Relaxed structures: Pnma GeS(100) on P63/mmc WS2(0001)

4 cells of GeS(100) on 7 of WS2(0001), with [021] along [5-4-10]; the film is strained by +0.7% and −5.0% in the plane and +0.8% along its normal. The learned potential PET-MAD placed the film on the substrate, for up to three pairs of terminations. DFT then relaxed up to 6 Å on each side of the interface, with the rest of the substrate held and the rest of the film rigid, and the same atoms of each slab alone.

The interface (40 Ge, 96 S and 28 W atoms), relaxed in r2SCAN+rVV10:
164
Lattice="-1.5837 8.2292 0 -6.3348 -5.4861 0 0 0 64" pbc="T T F"
S -6.334 -1.83 7.631
S -3.166 -1.83 7.631
S -4.75 0.913 7.631
S -1.583 0.913 7.631
S -6.334 3.656 7.631
S -3.166 3.656 7.631
S -1.583 6.4 7.631
W -6.335 -3.659 9.193
W -4.752 -0.916 9.193
W -1.584 -0.916 9.193
W -6.335 1.827 9.193
W -3.168 1.827 9.193
W -4.752 4.57 9.193
W -1.584 4.57 9.193
S -6.335 -1.829 10.755
S -3.167 -1.829 10.755
S -4.751 0.914 10.755
S -1.584 0.914 10.755
S -6.335 3.657 10.755
S -3.167 3.657 10.755
S -1.584 6.4 10.755
S -6.335 -3.657 13.808
S -4.751 -0.914 13.808
S -1.584 -0.914 13.808
S -6.335 1.829 13.808
S -3.167 1.829 13.808
S -4.751 4.572 13.808
S -1.584 4.572 13.808
W -6.335 -1.829 15.37
W -3.167 -1.829 15.37
W -4.751 0.914 15.37
W -1.584 0.914 15.37
W -6.335 3.657 15.37
W -3.167 3.657 15.37
W -1.584 6.401 15.37
S -6.335 -3.657 16.931
S -4.751 -0.914 16.931
S -1.584 -0.914 16.931
S -6.335 1.829 16.931
S -3.167 1.829 16.931
S -4.751 4.572 16.931
S -1.584 4.572 16.931
S -6.335 -1.829 20.018
S -3.167 -1.829 20.018
S -4.751 0.914 20.018
S -1.584 0.914 20.018
S -6.335 3.657 20.018
S -3.167 3.657 20.018
S -1.584 6.401 20.018
W -6.335 -3.657 21.579
W -4.751 -0.914 21.579
W -1.584 -0.914 21.579
W -6.335 1.829 21.579
W -3.167 1.829 21.579
W -4.751 4.572 21.579
W -1.584 4.572 21.579
S -6.335 -1.829 23.141
S -3.167 -1.829 23.141
S -4.751 0.914 23.141
S -1.584 0.914 23.141
S -6.335 3.657 23.141
S -3.167 3.657 23.141
S -1.584 6.401 23.141
S -4.754 -2.747 26.224
S -6.339 -0.006 26.226
S -3.176 -0.006 26.225
S -4.757 2.738 26.223
S -1.587 2.737 26.221
S -3.173 5.481 26.223
S -1.589 8.221 26.224
W -6.336 -3.665 27.781
W -4.757 -0.921 27.79
W -1.593 -0.922 27.786
W -6.339 1.822 27.787
W -3.173 1.823 27.783
W -4.755 4.566 27.785
W -1.59 4.564 27.784
S -0.009 -0.005 29.341
S -4.752 2.74 29.349
S -1.584 2.734 29.342
S -4.753 -2.752 29.354
S -6.345 -0.007 29.352
S -3.176 -0.001 29.35
S -3.172 5.479 29.351
Ge -6.224 -4.371 32.385
Ge -3.073 -1.651 32.374
Ge -5.441 1.093 32.375
Ge -2.274 3.857 32.384
S -5.473 -1.322 32.637
S -2.299 1.433 32.618
S -4.682 4.166 32.632
S -1.506 6.918 32.627
S -5.865 -4.059 34.747
S -2.69 -1.31 34.731
S -5.067 1.429 34.734
S -1.904 4.175 34.743
Ge -5.845 -1.642 35.009
Ge -2.672 1.105 34.99
Ge -5.054 3.842 35.004
Ge -1.881 6.594 34.998
Ge -3.922 -2.396 37.666
Ge -6.297 0.347 37.666
Ge -0.754 0.347 37.666
Ge -3.13 3.09 37.666
S -3.91 0.017 37.954
S -6.286 2.76 37.954
S -0.743 2.76 37.954
S -3.118 5.503 37.954
S -4.303 -2.728 40.055
S -6.679 0.015 40.055
S -1.136 0.015 40.055
S -3.511 2.758 40.055
Ge -6.689 -2.397 40.344
Ge -3.522 0.346 40.344
Ge -5.897 3.09 40.344
Ge -2.73 5.833 40.344
Ge -6.278 -4.393 42.968
Ge -3.111 -1.65 42.968
Ge -5.486 1.093 42.968
Ge -2.319 3.836 42.968
S -5.498 -1.319 43.254
S -2.33 1.424 43.254
S -4.706 4.167 43.254
S -1.539 6.91 43.254
S -5.892 -4.064 45.356
S -2.724 -1.321 45.356
S -5.1 1.422 45.356
S -1.932 4.165 45.356
Ge -5.881 -1.65 45.644
Ge -2.714 1.093 45.644
Ge -5.089 3.836 45.644
Ge -1.922 6.579 45.644
Ge -3.922 -2.396 48.269
Ge -6.297 0.347 48.269
Ge -0.754 0.347 48.269
Ge -3.13 3.09 48.269
S -3.91 0.017 48.556
S -6.286 2.76 48.556
S -0.743 2.76 48.556
S -3.118 5.503 48.556
S -4.303 -2.728 50.658
S -6.679 0.015 50.658
S -1.136 0.015 50.658
S -3.511 2.758 50.658
Ge -6.689 -2.397 50.947
Ge -3.522 0.346 50.947
Ge -5.897 3.09 50.947
Ge -2.73 5.833 50.947
Ge -6.161 -4.336 53.693
Ge -2.994 -1.593 53.693
Ge -5.37 1.15 53.693
Ge -2.202 3.893 53.693
S -5.389 -1.267 53.974
S -2.221 1.476 53.974
S -4.597 4.219 53.974
S -1.429 6.962 53.974
S -5.775 -4.01 56.047
S -2.608 -1.266 56.047
S -4.983 1.477 56.047
S -1.816 4.22 56.047
Ge -5.753 -1.587 56.342
Ge -2.586 1.156 56.342
Ge -4.961 3.899 56.342
Ge -1.794 6.642 56.342

The strained slab of Pnma GeS(100) alone (40 Ge and 40 S atoms), relaxed in r2SCAN+rVV10:
80
Lattice="-1.5837 8.2292 0 -6.3348 -5.4861 0 0 0 38.4" pbc="T T F"
Ge -6.22 -4.367 7.21
Ge -3.053 -1.624 7.21
Ge -5.428 1.119 7.211
Ge -2.261 3.863 7.211
S -5.446 -1.292 7.493
S -2.278 1.452 7.494
S -4.654 4.195 7.493
S -1.486 6.938 7.494
S -5.848 -4.044 9.564
S -2.68 -1.3 9.563
S -5.055 1.443 9.564
S -1.888 4.186 9.564
Ge -5.831 -1.632 9.854
Ge -2.664 1.111 9.854
Ge -5.039 3.854 9.854
Ge -1.872 6.597 9.854
Ge -3.958 -2.446 12.562
Ge -6.334 0.297 12.562
Ge -0.791 0.297 12.562
Ge -3.166 3.04 12.562
S -3.947 -0.033 12.85
S -6.322 2.71 12.85
S -0.779 2.71 12.85
S -3.155 5.453 12.85
S -4.34 -2.777 14.951
S -6.715 -0.034 14.951
S -1.172 -0.034 14.951
S -3.548 2.709 14.951
Ge -6.726 -2.446 15.24
Ge -3.559 0.297 15.24
Ge -5.934 3.04 15.24
Ge -2.767 5.783 15.24
Ge -6.315 -4.442 17.864
Ge -3.147 -1.699 17.864
Ge -5.523 1.044 17.864
Ge -2.356 3.787 17.864
S -5.535 -1.369 18.15
S -2.367 1.374 18.15
S -4.743 4.117 18.15
S -1.575 6.86 18.15
S -5.928 -4.113 20.252
S -2.761 -1.37 20.252
S -5.136 1.373 20.252
S -1.969 4.116 20.252
Ge -5.918 -1.7 20.54
Ge -2.75 1.043 20.54
Ge -5.126 3.786 20.54
Ge -1.959 6.529 20.54
Ge -3.958 -2.446 23.165
Ge -6.334 0.297 23.165
Ge -0.791 0.297 23.165
Ge -3.166 3.04 23.165
S -3.947 -0.033 23.452
S -6.322 2.71 23.452
S -0.779 2.71 23.452
S -3.155 5.453 23.452
S -4.34 -2.777 25.554
S -6.715 -0.034 25.554
S -1.172 -0.034 25.554
S -3.548 2.709 25.554
Ge -6.726 -2.446 25.843
Ge -3.559 0.297 25.843
Ge -5.934 3.04 25.843
Ge -2.767 5.783 25.843
Ge -6.198 -4.386 28.589
Ge -3.031 -1.643 28.589
Ge -5.406 1.101 28.589
Ge -2.239 3.844 28.589
S -5.426 -1.316 28.87
S -2.258 1.427 28.87
S -4.634 4.17 28.87
S -1.466 6.913 28.87
S -5.812 -4.059 30.943
S -2.644 -1.316 30.943
S -5.02 1.427 30.943
S -1.853 4.17 30.943
Ge -5.79 -1.636 31.238
Ge -2.622 1.107 31.238
Ge -4.998 3.85 31.238
Ge -1.83 6.593 31.238
